Relaxed structures from a DFT study of N on O's site in HfSiO4 (I41/amd)

They can include metastable forms, forms that only their symmetry keeps from distorting, and reference structures, such as a clean host or a free molecule. Many lattices were held, and may come from another functional. Learned potentials proposed many of the starting structures, and made any amorphous part.

A supercell with the defect (30 Hf, 1 N, 119 O and 30 Si atoms, net moment 1 μB), relaxed in HSE06:
180
Lattice="9.8718 3.2906 8.9562 3.2906 -9.8718 -8.9562 -3.2906 9.8718 -8.9562" pbc="T T T"
O -0.004 0.432 -16.754
Si 0.001 1.646 -15.674
O 1.217 -1.641 -15.26
O 1.215 1.646 -14.593
Hf 3.291 1.645 -14.183
O 3.296 -0.429 -13.765
O 0.002 3.723 -13.101
Si 3.292 -1.645 -12.687
Hf 0.002 1.65 -12.688
O 2.076 -4.931 -12.278
O 2.083 1.648 -12.276
O 4.515 1.652 -12.262
O 4.504 -1.653 -11.605
O 2.077 -1.643 -11.607
Si 3.29 -4.935 -11.196
Si 3.292 1.644 -11.191
Hf 0 4.937 -11.195
O 0.003 0.437 -10.785
O 6.581 0.376 -10.765
O 0.003 2.862 -10.785
N 6.582 2.868 -10.786
O 3.29 -6.15 -10.117
O 3.289 -3.723 -10.114
O 3.287 0.429 -10.113
O 3.302 2.857 -10.109
Hf 3.287 -8.224 -9.702
Hf 3.292 -1.648 -9.701
Si 0.001 1.649 -9.703
Si 6.582 1.57 -9.669
Hf 3.294 4.938 -9.701
O 5.365 -1.663 -9.284
O 1.214 -1.641 -9.29
O -1.212 4.936 -9.292
O 1.215 4.937 -9.291
O 5.363 4.963 -9.293
O 5.366 -4.941 -8.622
O 1.214 1.649 -8.622
O 5.36 1.593 -8.602
O 7.802 1.592 -8.602
O -1.212 8.225 -8.621
Hf 3.29 -4.936 -8.21
Si 6.581 -1.656 -8.207
Hf 3.287 1.641 -8.203
Si 0.001 4.937 -8.211
Si 6.581 4.936 -8.219
O 3.295 -7.012 -7.798
O 3.287 -2.862 -7.796
O 3.286 -0.435 -7.795
O 3.295 3.721 -7.799
O 3.287 6.15 -7.797
O 6.58 -2.867 -7.124
O 6.58 -0.443 -7.121
O 0.001 3.724 -7.13
O 6.582 3.714 -7.144
O 6.581 6.145 -7.127
O 0.002 6.151 -7.13
Hf 6.581 -4.939 -6.719
Si 3.288 -1.648 -6.715
Hf -0.003 1.648 -6.72
Hf 6.582 1.638 -6.705
Si 3.291 4.934 -6.718
Hf 0.003 8.226 -6.716
O 2.075 -4.937 -6.304
O 4.504 -4.935 -6.305
O 2.075 1.644 -6.305
O 4.503 1.645 -6.298
O 8.66 1.65 -6.299
O 2.078 8.226 -6.307
O 4.505 8.224 -6.307
O 2.074 -1.648 -5.634
O 4.502 -1.648 -5.634
O 8.659 -1.638 -5.639
O 2.077 4.931 -5.638
O 4.506 4.931 -5.638
O 8.659 4.937 -5.637
Si 3.29 -4.935 -5.225
Hf 6.581 -1.649 -5.224
Si 3.287 1.642 -5.222
Si 9.875 1.653 -5.223
Hf 0.001 4.937 -5.225
Hf 6.582 4.936 -5.23
Si 3.291 8.223 -5.225
O 6.583 -6.151 -4.815
O 6.581 -3.724 -4.811
O -0.003 0.431 -4.816
O 6.581 0.432 -4.81
O 0 2.859 -4.814
O 6.581 2.859 -4.814
O 0.001 7.014 -4.814
O 6.582 7.013 -4.814
O 9.871 -3.703 -4.161
O 3.291 7.003 -4.15
O 3.29 -3.722 -4.143
O 3.287 0.428 -4.142
O 9.875 0.44 -4.143
O 3.286 2.855 -4.142
O 9.876 2.866 -4.143
O 3.292 9.43 -4.141
Si 6.58 -4.939 -3.734
Hf 3.289 -1.647 -3.731
Hf 9.872 -1.628 -3.736
Si 0 1.644 -3.735
Si 6.581 1.647 -3.73
Hf 3.291 4.929 -3.734
Si 6.581 8.225 -3.731
O 1.208 -1.643 -3.32
O 5.366 -1.646 -3.32
O 7.795 -1.641 -3.321
O 1.213 4.935 -3.321
O 5.368 4.934 -3.323
O 7.797 4.938 -3.322
O 5.369 -4.94 -2.651
O 7.797 -4.937 -2.656
O 1.211 1.641 -2.651
O 5.366 1.645 -2.651
O 7.795 1.65 -2.651
O 7.797 8.226 -2.653
O 5.369 8.218 -2.649
Hf 9.871 -4.883 -2.263
Si 6.581 -1.644 -2.24
Hf 3.289 1.641 -2.239
Hf 9.873 1.656 -2.238
Si 6.582 4.936 -2.243
Hf 3.291 8.206 -2.243
O 3.291 -2.86 -1.827
O 9.872 -2.827 -1.833
O 3.289 -0.434 -1.827
O 9.871 -0.411 -1.824
O 3.288 3.713 -1.828
O 3.289 6.136 -1.831
O 6.582 -2.858 -1.159
O 6.582 -0.43 -1.159
O 6.581 3.722 -1.162
O 6.583 6.149 -1.16
O 6.585 10.301 -1.158
Si 3.292 -1.647 -0.746
Si 9.872 -1.623 -0.744
Hf 6.581 1.647 -0.746
Si 3.288 4.926 -0.747
Hf 6.581 8.226 -0.746
O 11.09 -4.908 -0.337
O 2.075 1.641 -0.335
O 4.503 1.642 -0.335
O 8.658 1.652 -0.333
O 4.507 8.21 -0.328
O 4.506 -1.645 0.334
O 8.658 -1.636 0.336
O 11.085 -1.638 0.336
O 4.503 4.93 0.33
O 8.659 4.937 0.33
Hf 6.582 -1.644 0.746
Si 3.289 1.642 0.745
Si 9.872 1.647 0.747
Hf 6.58 4.939 0.74
Hf 6.586 11.515 0.752
O 6.581 0.433 1.156
O 6.58 2.862 1.155
O 6.584 7.016 1.156
O 6.587 9.442 1.158
O 3.289 0.43 1.828
O 9.873 0.433 1.828
O 3.288 2.856 1.826
O 9.874 2.861 1.827
Hf 9.871 -1.647 2.239
Si 6.581 1.648 2.236
Si 6.583 8.229 2.238
O 5.366 4.951 2.637
O 7.795 4.952 2.637
O 5.363 1.646 3.312
O 7.798 1.647 3.312
O 7.797 8.234 3.318
Hf 9.87 1.647 3.729
Si 6.58 4.95 3.716
O 9.867 -0.43 4.146
O 6.58 3.734 4.781
Hf 6.581 1.646 5.213
O 8.648 1.653 5.65
O 8.655 4.936 6.3
Si 9.87 1.645 6.721
O 9.86 2.858 7.803
